Relaxed structures from a DFT study of Ti(NMe2)4 adsorbed on bare W(110)

They can include metastable forms and reference structures, such as a clean host or a free molecule. Learned potentials proposed many of the starting structures, and made any amorphous part.

A slab (C8H24N4TiW64), relaxed in r2SCAN+rVV10 with the first 32 atoms held:
101
Lattice="10.9511 0 0 -3.6504 10.3248 0 0 0 31" pbc="T T F"
W 0.913 1.291 5
W 3.65 1.291 5
W 6.388 1.291 5
W 9.126 1.291 5
W 0 3.872 5
W 2.738 3.872 5
W 5.476 3.872 5
W 8.213 3.872 5
W -0.913 6.453 5
W 1.825 6.453 5
W 4.563 6.453 5
W 7.301 6.453 5
W -1.825 9.034 5
W 0.913 9.034 5
W 3.65 9.034 5
W 6.388 9.034 5
W 0 0 7.235
W 2.738 0 7.235
W 5.476 0 7.235
W 8.213 0 7.235
W -0.913 2.581 7.235
W 1.825 2.581 7.235
W 4.563 2.581 7.235
W 7.301 2.581 7.235
W -1.825 5.162 7.235
W 0.913 5.162 7.235
W 3.65 5.162 7.235
W 6.388 5.162 7.235
W -2.738 7.744 7.235
W 0 7.744 7.235
W 2.738 7.744 7.235
W 5.476 7.744 7.235
W 0.913 1.29 9.47
W 3.633 1.301 9.485
W 6.371 1.303 9.483
W 9.12 1.294 9.473
W 0.021 3.86 9.483
W 2.76 3.856 9.489
W 5.46 3.885 9.485
W 8.219 3.871 9.463
W 1.843 6.437 9.483
W -0.91 6.451 9.466
W 4.563 6.453 9.47
W 7.306 6.454 9.471
W -1.825 9.029 9.471
W 0.915 9.029 9.463
W 3.646 9.038 9.473
W 6.388 9.034 9.476
W 7.332 2.587 11.629
W 10.025 2.579 11.619
W -1.808 5.176 11.623
W 0.919 5.157 11.605
W 6.418 5.192 11.595
W -2.731 7.738 11.641
W -0.007 7.723 11.623
W 2.735 7.757 11.619
W 5.478 7.76 11.616
W -0.93 10.286 11.595
W 1.831 10.294 11.629
W 4.567 10.322 11.636
W 7.286 10.317 11.616
W 1.819 2.55 11.81
W 4.552 2.589 11.777
W 3.678 5.178 11.811
H 5.825 0.253 13.792
H 7.178 2.18 13.797
N 5.048 2.237 13.925
N 1.504 2.51 14.03
N 3.599 5.489 14.031
H 4.057 0.368 14.145
H -0.603 2.763 14.125
H 6.47 3.803 14.149
H 2.649 7.387 14.125
H 2.236 0.518 14.249
Ti 3.339 3.445 14.236
C 5.017 0.835 14.329
C 6.355 2.741 14.333
H 0.315 4.262 14.294
H 5.719 5.467 14.264
H 1.547 6.017 14.284
H 0.501 0.692 14.446
H 4.974 7.046 14.444
C 0.322 3.203 14.554
C 2.545 6.367 14.551
C 1.467 1.176 14.653
C 4.84 5.975 14.659
H 5.281 0.692 15.385
H 6.576 2.541 15.389
H 0.245 3.084 15.642
H 2.624 6.476 15.64
H 1.604 1.256 15.74
H 4.803 5.828 15.747
N 3.546 3.299 16.183
H 1.81 4.515 16.212
H 5.207 2.114 16.697
C 2.51 4.027 16.892
C 4.416 2.695 17.161
H 1.919 3.363 17.542
H 2.936 4.814 17.536
H 3.861 2.022 17.835
H 4.893 3.457 17.799

A slab (C8H24N4TiW64), relaxed in r2SCAN+rVV10 with the first 32 atoms held:
101
Lattice="10.9511 0 0 -3.6504 10.3248 0 0 0 31" pbc="T T F"
W 0.913 1.291 5
W 3.65 1.291 5
W 6.388 1.291 5
W 9.126 1.291 5
W 0 3.872 5
W 2.738 3.872 5
W 5.476 3.872 5
W 8.213 3.872 5
W -0.913 6.453 5
W 1.825 6.453 5
W 4.563 6.453 5
W 7.301 6.453 5
W -1.825 9.034 5
W 0.913 9.034 5
W 3.65 9.034 5
W 6.388 9.034 5
W 0 0 7.235
W 2.738 0 7.235
W 5.476 0 7.235
W 8.213 0 7.235
W -0.913 2.581 7.235
W 1.825 2.581 7.235
W 4.563 2.581 7.235
W 7.301 2.581 7.235
W -1.825 5.162 7.235
W 0.913 5.162 7.235
W 3.65 5.162 7.235
W 6.388 5.162 7.235
W -2.738 7.744 7.235
W 0 7.744 7.235
W 2.738 7.744 7.235
W 5.476 7.744 7.235
W 0.912 1.29 9.47
W 3.633 1.306 9.483
W 6.386 1.292 9.466
W 9.121 1.289 9.472
W 0.017 3.859 9.486
W 2.715 3.886 9.489
W 5.455 3.883 9.483
W 8.208 3.872 9.463
W -0.894 6.441 9.483
W 1.843 6.443 9.486
W 7.307 6.45 9.472
W 4.563 6.453 9.469
W -1.82 9.03 9.473
W 0.911 9.039 9.464
W 3.65 9.04 9.471
W 6.388 9.034 9.476
W 5.482 0.02 11.623
W 8.207 0.006 11.641
W 4.557 2.587 11.604
W 7.285 2.567 11.622
W 10.012 2.551 11.595
W 6.403 5.165 11.621
W 9.096 5.156 11.628
W 8.211 7.746 11.636
W -0.006 7.773 11.631
W 2.754 7.783 11.596
W 5.491 7.754 11.613
W -0.91 10.31 11.617
W 7.3 10.31 11.618
W 1.801 2.565 11.815
W 0.924 5.154 11.778
W 3.657 5.196 11.805
H -1.704 5.523 13.793
H -0.367 7.465 13.816
N 0.426 5.489 13.93
N 1.907 2.262 14.034
N 3.98 5.258 14.023
H -0.978 3.905 14.134
H 6.096 5.064 14.08
H 2.918 0.396 14.155
Ti 2.151 4.305 14.236
H 3.208 7.236 14.231
H 1.396 7.367 14.175
H 3.975 1.8 14.279
H -0.21 2.235 14.29
H 5.22 3.541 14.285
C -0.877 4.966 14.326
C 0.441 6.887 14.352
H 4.947 7.101 14.419
H 0.574 0.677 14.474
C 5.19 4.602 14.531
C 2.99 1.424 14.563
C 3.993 6.597 14.635
C 0.684 1.752 14.68
H -1.106 5.156 15.383
H 0.176 7.01 15.41
H 5.289 4.74 15.616
H 2.924 1.338 15.654
H 3.865 6.524 15.725
H 0.732 1.909 15.766
H 3.748 3.308 16.209
N 1.96 4.448 16.186
H 0.234 5.531 16.705
C 3.037 3.777 16.89
C 1.069 5.014 17.166
H 3.607 4.478 17.521
H 2.655 2.985 17.554
H 0.654 4.237 17.829
H 1.59 5.735 17.817

A slab (C8H24N4TiW64), relaxed in r2SCAN+rVV10 with the first 32 atoms held:
101
Lattice="10.9511 0 0 -3.6504 10.3248 0 0 0 31" pbc="T T F"
W 0.913 1.291 5
W 3.65 1.291 5
W 6.388 1.291 5
W 9.126 1.291 5
W 0 3.872 5
W 2.738 3.872 5
W 5.476 3.872 5
W 8.213 3.872 5
W -0.913 6.453 5
W 1.825 6.453 5
W 4.563 6.453 5
W 7.301 6.453 5
W -1.825 9.034 5
W 0.913 9.034 5
W 3.65 9.034 5
W 6.388 9.034 5
W 0 0 7.235
W 2.738 0 7.235
W 5.476 0 7.235
W 8.213 0 7.235
W -0.913 2.581 7.235
W 1.825 2.581 7.235
W 4.563 2.581 7.235
W 7.301 2.581 7.235
W -1.825 5.162 7.235
W 0.913 5.162 7.235
W 3.65 5.162 7.235
W 6.388 5.162 7.235
W -2.738 7.744 7.235
W 0 7.744 7.235
W 2.738 7.744 7.235
W 5.476 7.744 7.235
W 0.921 1.272 9.476
W 3.651 1.284 9.497
W 6.377 1.293 9.479
W 9.133 1.286 9.47
W 0.022 3.857 9.479
W 2.742 3.86 9.492
W 5.479 3.893 9.467
W 8.225 3.869 9.461
W -0.906 6.443 9.464
W 1.837 6.453 9.478
W 4.559 6.469 9.464
W 7.305 6.454 9.474
W -1.834 9.031 9.47
W 0.895 9.048 9.485
W 6.374 9.033 9.469
W 3.627 9.052 9.489
W 8.236 0 11.623
W 10.908 0.001 11.641
W -0.878 2.594 11.627
W 7.354 2.615 11.617
W -1.815 5.139 11.633
W 0.893 5.169 11.637
W 6.405 5.186 11.611
W 0.002 7.695 11.608
W 2.734 7.734 11.635
W 5.452 7.734 11.635
W 8.191 7.71 11.586
W 4.6 2.636 11.661
W 3.645 5.159 11.677
W -0.944 10.257 11.733
W 1.824 2.588 11.78
W 5.461 0.012 11.853
H 5.919 1.85 12.66
C 3.752 3.589 13.52
H 3.49 4.731 13.604
N 2.528 2.858 13.833
H 7.358 9.841 13.791
N 5.619 0.08 14.046
N -1.472 10.011 13.956
Ti 3.651 1.072 14.12
H -0.462 8.133 14.063
H 0.674 1.178 14.154
H -2.223 8.042 14.161
C 0.835 0.123 14.339
H 4.485 3.563 14.349
H 1.305 8.394 14.263
H 7.697 0.355 14.385
H 6.765 1.861 14.385
C -1.344 8.64 14.458
H 1.443 4.496 14.583
C 6.734 0.808 14.676
H 2.975 8.674 14.712
C 1.965 9.107 14.746
C 1.739 3.483 14.895
H 0.826 2.921 15.091
H -3.038 10.223 15.391
H -1.283 8.615 15.555
H 6.654 0.747 15.767
H 2.321 3.553 15.82
H 1.67 9.234 15.797
H 5.24 2.599 15.967
N 3.653 1.194 16.084
C 4.56 2.148 16.694
H -1.52 10.215 16.72
C 2.803 0.649 17.112
H 4.014 2.972 17.182
H 5.181 1.673 17.47
H 2.186 1.431 17.585
H 3.396 0.186 17.917

A slab (C8H24N4TiW64), relaxed in r2SCAN+rVV10 with the first 32 atoms held:
101
Lattice="10.9511 0 0 -3.6504 10.3248 0 0 0 31" pbc="T T F"
W 0.913 1.291 5
W 3.65 1.291 5
W 6.388 1.291 5
W 9.126 1.291 5
W 0 3.872 5
W 2.738 3.872 5
W 5.476 3.872 5
W 8.213 3.872 5
W -0.913 6.453 5
W 1.825 6.453 5
W 4.563 6.453 5
W 7.301 6.453 5
W -1.825 9.034 5
W 0.913 9.034 5
W 3.65 9.034 5
W 6.388 9.034 5
W 0 0 7.235
W 2.738 0 7.235
W 5.476 0 7.235
W 8.213 0 7.235
W -0.913 2.581 7.235
W 1.825 2.581 7.235
W 4.563 2.581 7.235
W 7.301 2.581 7.235
W -1.825 5.162 7.235
W 0.913 5.162 7.235
W 3.65 5.162 7.235
W 6.388 5.162 7.235
W -2.738 7.744 7.235
W 0 7.744 7.235
W 2.738 7.744 7.235
W 5.476 7.744 7.235
W 0.914 1.289 9.469
W 3.636 1.304 9.489
W 6.387 1.286 9.473
W 9.127 1.285 9.474
W 0.018 3.854 9.488
W 2.73 3.884 9.514
W 5.461 3.876 9.485
W 8.219 3.873 9.467
W -0.898 6.442 9.472
W 1.842 6.441 9.496
W 4.57 6.447 9.481
W 7.312 6.457 9.457
W -1.825 9.034 9.463
W 0.916 9.033 9.464
W 3.654 9.033 9.471
W 6.385 9.03 9.478
W 5.49 0.01 11.637
W 7.356 2.54 11.639
W 10.023 2.553 11.622
W 9.095 5.138 11.621
W 5.474 7.746 11.627
W 8.208 7.719 11.629
W -0.03 7.792 11.609
W -0.905 10.302 11.622
W 4.583 10.292 11.646
W 7.303 10.292 11.609
W 4.61 2.562 11.675
W 6.424 5.15 11.652
W 2.754 7.749 11.654
W 1.797 2.495 11.793
W 0.827 5.197 11.775
W 3.749 5.188 11.795
H 2.267 4.199 12.455
H 5.886 1.637 12.748
C 1.113 6.974 13.403
C 5.055 4.374 13.466
H 6.07 4.789 13.746
H 2.082 7.368 13.795
H 0.339 7.709 13.755
H 5.058 3.338 13.861
N 0.789 5.646 13.922
N 1.689 2.303 14.025
N 3.978 5.169 13.998
H -0.4 2.706 14.111
H -1.255 6.114 14.184
H 2.426 0.334 14.299
Ti 2.214 4.265 14.335
H 5.144 6.898 14.329
H 0.045 1.017 14.398
H 3.642 1.603 14.48
C 0.353 2.056 14.581
C 2.599 1.358 14.683
C -0.427 5.644 14.739
C 4.4 6.28 14.85
H -0.726 4.622 14.968
H 3.55 6.914 15.101
H 0.341 2.233 15.667
H -0.264 6.198 15.671
H 2.422 1.349 15.766
H 4.839 5.897 15.776
H 4.416 3.602 16.087
N 2.383 4.157 16.271
C 3.645 3.736 16.85
H 0.406 4.509 16.914
C 1.388 4.267 17.316
H 3.542 2.779 17.384
H 4.019 4.471 17.579
H 1.295 3.325 17.88
H 1.657 5.048 18.044

A slab (C8H24N4TiW64), relaxed in r2SCAN+rVV10 with the first 32 atoms held:
101
Lattice="10.9511 0 0 -3.6504 10.3248 0 0 0 31" pbc="T T F"
W 0.913 1.291 5
W 3.65 1.291 5
W 6.388 1.291 5
W 9.126 1.291 5
W 0 3.872 5
W 2.738 3.872 5
W 5.476 3.872 5
W 8.213 3.872 5
W -0.913 6.453 5
W 1.825 6.453 5
W 4.563 6.453 5
W 7.301 6.453 5
W -1.825 9.034 5
W 0.913 9.034 5
W 3.65 9.034 5
W 6.388 9.034 5
W 0 0 7.235
W 2.738 0 7.235
W 5.476 0 7.235
W 8.213 0 7.235
W -0.913 2.581 7.235
W 1.825 2.581 7.235
W 4.563 2.581 7.235
W 7.301 2.581 7.235
W -1.825 5.162 7.235
W 0.913 5.162 7.235
W 3.65 5.162 7.235
W 6.388 5.162 7.235
W -2.738 7.744 7.235
W 0 7.744 7.235
W 2.738 7.744 7.235
W 5.476 7.744 7.235
W 0.913 1.288 9.473
W 3.637 1.304 9.488
W 6.388 1.288 9.469
W 9.123 1.285 9.476
W 0.018 3.855 9.479
W 2.716 3.878 9.49
W 5.459 3.877 9.486
W 8.213 3.871 9.462
W -0.895 6.445 9.476
W 1.839 6.446 9.485
W 4.564 6.458 9.474
W 7.302 6.454 9.476
W -1.818 9.031 9.467
W 0.913 9.033 9.464
W 3.656 9.032 9.481
W 6.395 9.036 9.477
W 8.21 0.01 11.638
W 4.581 2.584 11.614
W 7.303 2.568 11.636
W 10.039 2.555 11.605
W 6.439 5.111 11.63
W 9.114 5.135 11.609
W 8.214 7.735 11.647
W -0.014 7.762 11.63
W 2.734 7.769 11.627
W -0.91 10.299 11.606
W 1.841 10.32 11.628
W 7.3 10.318 11.625
W 5.483 7.743 11.678
W 1.837 2.578 11.82
W 0.893 5.156 11.76
W 3.651 5.179 11.78
H 6.801 6.848 12.711
C 3.94 6.916 13.428
H 4.896 7.409 13.761
N 0.424 5.451 13.908
N 3.92 5.523 13.889
H 3.154 7.545 13.901
H -1.69 5.26 14.034
H -0.398 7.412 13.979
N 2.148 2.381 14.071
H 4.283 2.37 14.106
H 6.028 5.302 14.122
H -0.788 3.731 14.19
Ti 2.188 4.444 14.202
H 1.356 7.322 14.303
H 1.135 0.554 14.378
H 3.538 0.804 14.391
C -0.766 4.789 14.444
H 0.106 1.971 14.534
C 0.413 6.807 14.456
C 3.428 1.88 14.592
C 1.104 1.589 14.746
C 5.088 5.155 14.685
H 5.046 4.103 14.956
H -0.829 4.909 15.534
H 0.189 6.798 15.53
H 5.147 5.756 15.598
H 3.502 2.053 15.676
H 1.271 1.567 15.83
N 2.216 4.836 16.136
H 3.269 6.66 16.08
H 0.814 3.326 16.597
C 2.768 6.002 16.789
C 1.394 4.109 17.082
H 1.98 6.591 17.286
H 0.681 4.778 17.59
H 3.494 5.728 17.571
H 2 3.635 17.87

The free adsorbate (C8H24N4Ti), relaxed in r2SCAN+rVV10:
37
C8H24N4Ti
Ti -0.019 -0.006 -0.014
C -2.179 -1.876 0.177
N -1.806 -0.588 -0.366
C -2.903 0.077 -1.024
H -3.006 -1.789 0.897
H -2.501 -2.574 -0.611
H -1.334 -2.335 0.701
H -3.291 -0.517 -1.865
H -2.585 1.046 -1.41
H -3.745 0.247 -0.334
C 1.6 -0.613 2.457
N 0.364 -0.176 1.853
C -0.666 0.078 2.837
H 1.462 -1.536 3.041
H 2.352 -0.81 1.692
H 2.002 0.147 3.144
H -1.594 0.39 2.352
H -0.368 0.874 3.536
H -0.883 -0.818 3.439
C 1.054 -2.304 -1.673
N 1.252 -1.033 -1.019
C 2.579 -0.504 -1.244
H 0.043 -2.673 -1.501
H 1.761 -3.062 -1.305
H 1.203 -2.227 -2.762
H 2.695 0.47 -0.762
H 3.356 -1.173 -0.841
H 2.789 -0.375 -2.317
C 0.362 3.003 0.355
N 0.145 1.84 -0.468
C 0.148 2.149 -1.882
H 0.362 2.725 1.409
H 1.326 3.486 0.129
H -0.42 3.761 0.197
H 0.005 1.241 -2.477
H -0.659 2.849 -2.146
H 1.097 2.607 -2.198

A slab (C8H24N4TiW64), relaxed in rev-vdW-DF2 with the first 32 atoms held:
101
Lattice="10.9873 0 0 -3.6624 10.3589 0 0 0 31.1023" pbc="T T F"
W 0.916 1.295 5.016
W 3.662 1.295 5.016
W 6.409 1.295 5.016
W 9.156 1.295 5.016
W 0 3.885 5.016
W 2.747 3.885 5.016
W 5.494 3.885 5.016
W 8.24 3.885 5.016
W -0.916 6.474 5.016
W 1.831 6.474 5.016
W 4.578 6.474 5.016
W 7.325 6.474 5.016
W -1.831 9.064 5.016
W 0.916 9.064 5.016
W 3.662 9.064 5.016
W 6.409 9.064 5.016
W 0 0 7.259
W 2.747 0 7.259
W 5.494 0 7.259
W 8.24 0 7.259
W -0.916 2.59 7.259
W 1.831 2.59 7.259
W 4.578 2.59 7.259
W 7.325 2.59 7.259
W -1.831 5.179 7.259
W 0.916 5.179 7.259
W 3.662 5.179 7.259
W 6.409 5.179 7.259
W -2.747 7.77 7.259
W 0 7.77 7.259
W 2.747 7.77 7.259
W 5.494 7.77 7.259
W 0.917 1.295 9.499
W 3.644 1.308 9.515
W 6.389 1.309 9.51
W 9.151 1.297 9.5
W 0.021 3.872 9.511
W 2.77 3.868 9.518
W 5.475 3.898 9.515
W 8.246 3.884 9.491
W -0.912 6.472 9.495
W 1.85 6.458 9.511
W 4.578 6.473 9.499
W 7.33 6.475 9.5
W -1.83 9.059 9.5
W 0.918 9.059 9.491
W 3.659 9.069 9.5
W 6.41 9.063 9.503
W 10.056 2.584 11.649
W 0.926 5.172 11.639
W 6.441 5.21 11.63
W 2.747 7.786 11.649
W -0.934 10.319 11.63
W 7.353 2.596 11.654
W -1.812 5.192 11.658
W -0.006 7.747 11.658
W -2.74 7.764 11.675
W 5.497 7.788 11.652
W 1.835 10.33 11.654
W 7.308 10.349 11.652
W 4.582 10.356 11.669
W 1.828 2.555 11.849
W 4.562 2.602 11.824
W 3.694 5.194 11.849
H 5.818 0.259 13.854
H 7.19 2.199 13.853
N 5.051 2.256 13.98
N 1.49 2.527 14.069
H -0.626 2.801 14.148
N 3.606 5.522 14.069
H 2.641 7.425 14.148
H 4.042 0.385 14.2
H 6.478 3.832 14.198
H 2.22 0.528 14.309
Ti 3.334 3.47 14.285
H 0.312 4.302 14.305
H 5.734 5.502 14.311
H 1.54 6.039 14.303
C 5.011 0.852 14.393
C 6.362 2.763 14.391
H 0.47 0.706 14.482
H 4.983 7.092 14.483
C 0.308 3.239 14.582
C 2.541 6.398 14.582
C 1.441 1.193 14.703
C 4.847 6.014 14.703
H 5.266 0.713 15.46
H 6.579 2.569 15.459
H 0.223 3.133 15.68
H 2.611 6.513 15.679
H 1.562 1.281 15.8
H 4.804 5.872 15.801
N 3.506 3.349 16.25
H 1.764 4.578 16.301
H 5.186 2.164 16.753
C 2.474 4.078 16.974
C 4.381 2.733 17.224
H 1.884 3.403 17.63
H 2.912 4.86 17.629
H 3.823 2.039 17.889
H 4.85 3.493 17.885

A slab (C8H24N4TiW64), relaxed in vdW-DF2 with the first 32 atoms held:
101
Lattice="11.2424 0 0 -3.7475 10.5994 0 0 0 31.8246" pbc="T T F"
W 0.937 1.325 5.133
W 3.747 1.325 5.133
W 6.558 1.325 5.133
W 9.369 1.325 5.133
W 0 3.975 5.133
W 2.811 3.975 5.133
W 5.622 3.975 5.133
W 8.431 3.975 5.133
W -0.937 6.625 5.133
W 1.873 6.625 5.133
W 4.684 6.625 5.133
W 7.495 6.625 5.133
W -1.874 9.274 5.133
W 0.937 9.274 5.133
W 3.747 9.274 5.133
W 6.558 9.274 5.133
W 0 0 7.427
W 2.811 0 7.427
W 5.622 0 7.427
W 8.431 0 7.427
W -0.937 2.65 7.427
W 1.873 2.65 7.427
W 4.684 2.65 7.427
W 7.495 2.65 7.427
W -1.874 5.299 7.427
W 0.937 5.299 7.427
W 3.747 5.299 7.427
W 6.558 5.299 7.427
W -2.811 7.95 7.427
W 0 7.95 7.427
W 2.811 7.95 7.427
W 5.622 7.95 7.427
W 0.94 1.326 9.727
W 6.534 1.342 9.734
W 9.366 1.324 9.716
W 0.024 3.96 9.735
W 8.435 3.974 9.711
W -0.935 6.624 9.718
W 1.896 6.607 9.735
W 4.684 6.622 9.726
W 7.5 6.623 9.722
W -1.87 9.27 9.722
W 0.939 9.271 9.711
W 3.748 9.278 9.716
W 6.56 9.273 9.725
W 3.725 1.349 9.75
W 2.837 3.956 9.762
W 5.591 3.988 9.75
W 10.282 2.639 11.909
W 7.523 2.656 11.905
W -1.86 5.309 11.929
W 0.942 5.297 11.906
W 6.586 5.323 11.907
W -2.802 7.943 11.948
W -0.005 7.933 11.928
W 2.813 7.976 11.91
W 5.626 7.966 11.923
W -0.95 10.565 11.907
W 1.877 10.571 11.905
W 4.688 10.597 11.936
W 7.481 10.59 11.923
W 1.867 2.617 12.17
W 4.661 2.666 12.171
W 3.777 5.318 12.169
N 5.104 2.355 14.446
H 5.862 0.356 14.524
H 7.242 2.305 14.525
N 1.509 2.62 14.48
N 3.656 5.655 14.48
H -0.608 2.933 14.603
H 2.658 7.549 14.597
H 4.101 0.472 14.658
Ti 3.378 3.576 14.731
H 6.546 3.927 14.657
H 0.342 4.412 14.721
H 1.579 6.162 14.72
H 2.215 0.609 14.764
H 5.787 5.659 14.763
H 0.478 0.802 14.937
C 5.03 0.948 14.946
C 6.406 2.893 14.946
H 5.028 7.234 14.937
C 0.323 3.362 15.009
C 2.562 6.53 15.006
C 1.446 1.275 15.142
C 4.904 6.163 15.142
H 5.129 0.896 16.036
H 6.488 2.818 16.036
H 0.267 3.279 16.099
H 2.622 6.614 16.096
H 1.567 1.381 16.228
H 4.844 6.012 16.227
N 3.434 3.535 16.756
H 1.689 4.775 16.828
H 5.111 2.348 17.317
C 2.389 4.276 17.492
C 4.305 2.917 17.764
H 1.808 3.602 18.142
H 2.833 5.045 18.144
H 3.735 2.234 18.416
H 4.757 3.679 18.419

A slab (C8H24N4TiW64), relaxed in rev-vdW-DF2 with the first 32 atoms held:
101
Lattice="10.9873 0 0 -3.6624 10.3589 0 0 0 31.1023" pbc="T T F"
W 0.916 1.295 5.016
W 3.662 1.295 5.016
W 6.409 1.295 5.016
W 9.156 1.295 5.016
W 0 3.885 5.016
W 2.747 3.885 5.016
W 5.494 3.885 5.016
W 8.24 3.885 5.016
W -0.916 6.474 5.016
W 1.831 6.474 5.016
W 4.578 6.474 5.016
W 7.325 6.474 5.016
W -1.831 9.064 5.016
W 0.916 9.064 5.016
W 3.662 9.064 5.016
W 6.409 9.064 5.016
W 0 0 7.259
W 2.747 0 7.259
W 5.494 0 7.259
W 8.24 0 7.259
W -0.916 2.59 7.259
W 1.831 2.59 7.259
W 4.578 2.59 7.259
W 7.325 2.59 7.259
W -1.831 5.179 7.259
W 0.916 5.179 7.259
W 3.662 5.179 7.259
W 6.409 5.179 7.259
W -2.747 7.77 7.259
W 0 7.77 7.259
W 2.747 7.77 7.259
W 5.494 7.77 7.259
W 0.917 1.293 9.496
W 3.646 1.31 9.518
W 6.407 1.29 9.5
W 9.156 1.29 9.503
W 0.02 3.865 9.517
W 2.739 3.898 9.542
W 5.477 3.89 9.51
W 8.246 3.886 9.493
W -0.898 6.461 9.501
W 1.85 6.461 9.525
W 4.584 6.468 9.507
W 7.337 6.478 9.484
W -1.831 9.062 9.491
W 0.92 9.062 9.491
W 3.666 9.063 9.499
W 6.406 9.061 9.505
W -0.032 7.821 11.641
W 7.326 10.325 11.647
W 5.509 0.006 11.67
W 4.62 2.572 11.701
W 7.379 2.551 11.672
W 10.056 2.558 11.653
W 6.45 5.166 11.682
W 9.126 5.154 11.653
W 8.237 7.745 11.663
W 2.766 7.777 11.685
W 5.496 7.774 11.658
W -0.91 10.332 11.654
W 4.599 10.328 11.68
W 1.799 2.497 11.834
W 0.83 5.214 11.808
W 3.766 5.21 11.832
H 2.281 4.211 12.487
H 5.894 1.647 12.791
C 1.105 7.001 13.448
C 5.082 4.416 13.515
H 6.104 4.842 13.79
H 2.08 7.394 13.846
H 0.326 7.745 13.8
H 5.09 3.374 13.913
N 3.999 5.212 14.039
N 0.776 5.667 13.959
N 1.721 2.307 14.071
H -0.378 2.697 14.188
H -1.289 6.114 14.187
H 2.483 0.335 14.337
H 5.148 6.971 14.346
H 0.083 0.997 14.447
Ti 2.226 4.292 14.369
H 3.699 1.623 14.488
C 0.39 2.042 14.644
C 2.655 1.369 14.716
C -0.455 5.658 14.762
C 4.415 6.338 14.882
H -0.746 4.627 15.002
H 3.552 6.965 15.144
H 0.394 2.204 15.741
H -0.313 6.231 15.696
H 2.501 1.362 15.811
H 4.876 5.965 15.812
H 4.431 3.606 16.134
N 2.397 4.199 16.318
C 3.662 3.778 16.902
H 0.422 4.611 16.961
C 1.409 4.362 17.367
H 3.548 2.834 17.474
H 4.053 4.536 17.611
H 1.302 3.436 17.969
H 1.699 5.168 18.072

A slab (C8H24N4TiW64), relaxed in vdW-DF2 with the first 32 atoms held:
101
Lattice="11.2424 0 0 -3.7475 10.5994 0 0 0 31.8246" pbc="T T F"
W 0.937 1.325 5.133
W 3.747 1.325 5.133
W 6.558 1.325 5.133
W 9.369 1.325 5.133
W 0 3.975 5.133
W 2.811 3.975 5.133
W 5.622 3.975 5.133
W 8.431 3.975 5.133
W -0.937 6.625 5.133
W 1.873 6.625 5.133
W 4.684 6.625 5.133
W 7.495 6.625 5.133
W -1.874 9.274 5.133
W 0.937 9.274 5.133
W 3.747 9.274 5.133
W 6.558 9.274 5.133
W 0 0 7.427
W 2.811 0 7.427
W 5.622 0 7.427
W 8.431 0 7.427
W -0.937 2.65 7.427
W 1.873 2.65 7.427
W 4.684 2.65 7.427
W 7.495 2.65 7.427
W -1.874 5.299 7.427
W 0.937 5.299 7.427
W 3.747 5.299 7.427
W 6.558 5.299 7.427
W -2.811 7.95 7.427
W 0 7.95 7.427
W 2.811 7.95 7.427
W 5.622 7.95 7.427
W 0.944 1.325 9.727
W 3.726 1.343 9.737
W 6.564 1.325 9.715
W 9.368 1.321 9.725
W 0.018 3.953 9.74
W 5.598 3.989 9.741
W 8.428 3.977 9.714
W -0.925 6.616 9.722
W 4.69 6.614 9.726
W 7.507 6.625 9.708
W -1.854 9.26 9.725
W 0.935 9.28 9.715
W 3.748 9.275 9.721
W 6.562 9.278 9.722
W 2.793 3.994 9.769
W 1.883 6.616 9.761
W 5.64 0.002 11.934
W 4.692 2.603 11.908
W 10.275 2.598 11.914
W 9.313 5.268 11.907
W -2.792 7.918 11.93
W 2.858 8.002 11.911
W 5.652 7.983 11.908
W -3.729 10.572 11.928
W -0.926 10.561 11.923
W 4.713 10.591 11.949
W 7.522 2.621 11.955
W 0.83 5.291 12.023
W 6.566 5.301 11.967
W 0.014 7.961 12.038
W 1.858 2.567 12.152
W 3.859 5.39 12.175
H 2.307 4.367 12.845
H 6 1.778 13.063
C 5.19 4.868 14.071
C 0.702 7.298 14.14
N 0.577 5.805 14.3
H 5.224 3.84 14.425
H 6.11 5.383 14.396
H -1.561 5.833 14.42
H 1.697 7.625 14.447
N 1.899 2.492 14.507
N 3.984 5.582 14.452
H -0.236 2.484 14.719
H 4.987 7.452 14.73
Ti 2.188 4.595 14.777
H -0.007 7.809 14.807
H 2.974 0.671 14.865
H 3.985 2.111 14.856
H 0.528 0.922 14.99
C -0.692 5.473 14.998
H -0.807 4.399 15.13
C 3.011 1.729 15.159
C 0.64 2.001 15.152
C 4.261 6.815 15.247
H 3.35 7.392 15.395
H -0.731 5.97 15.974
H 0.661 2.189 16.234
H 4.667 6.539 16.225
H 2.925 1.789 16.251
H 4.423 4.208 16.731
N 2.32 4.565 16.759
H 0.269 4.72 17.298
C 3.604 4.315 17.443
C 1.247 4.626 17.763
H 3.558 3.393 18.042
H 3.854 5.135 18.132
H 1.237 3.72 18.388
H 1.386 5.484 18.439
